Relaxed structures from a DFT study of the gas-phase reaction RuCp2 + Si(CH3)(OSiH3)3 → Ru(CH3)Cp + Si(OSiH3)3(cyclo[CHCHCHCHCH]); second reactant: a molecular model of a methyl, surface modeled: a low-k organosilicate

They can include metastable forms and fragments. Learned potentials proposed many of the starting structures.

The products' complex (11 C, 22 H, 3 O, 1 Ru and 4 Si atoms, singlet), relaxed in ωB97X-D3(BJ):
41
pbc="F F F"
Ru 0.886 0.944 -1.779
C -0.095 1.077 -3.755
H -0.775 0.321 -4.142
C -0.458 2.232 -2.967
H -1.464 2.489 -2.64
C 0.708 2.984 -2.692
H 0.759 3.911 -2.123
C 1.808 2.29 -3.287
H 2.852 2.6 -3.248
C 1.307 1.132 -3.96
H 1.901 0.406 -4.514
C 1.519 0.976 0.305
H 1.304 1.776 1.016
C 2.625 1.029 -0.603
H 3.32 1.856 -0.748
C 2.602 -0.203 -1.346
H 3.273 -0.476 -2.161
C 1.484 -0.945 -0.858
H 1.217 -1.933 -1.237
C 1.282 -0.509 0.598
H 2.136 -0.896 1.195
C -1.018 0.393 -0.978
H -1.759 0.34 -1.788
H -1.357 1.155 -0.262
H -1.047 -0.596 -0.513
Si -0.123 -1.074 1.67
O -0.88 -2.369 1.019
Si -2.003 -3.427 1.576
H -1.347 -4.692 1.993
H -2.977 -3.709 0.493
H -2.716 -2.843 2.744
O -1.21 0.059 2.123
Si -2.813 0.362 1.962
H -3.014 1.765 1.527
H -3.43 -0.563 0.977
H -3.468 0.169 3.281
O 0.55 -1.563 3.089
Si 0.182 -1.195 4.646
H -1.25 -1.473 4.932
H 0.461 0.237 4.93
H 1.028 -2.041 5.523
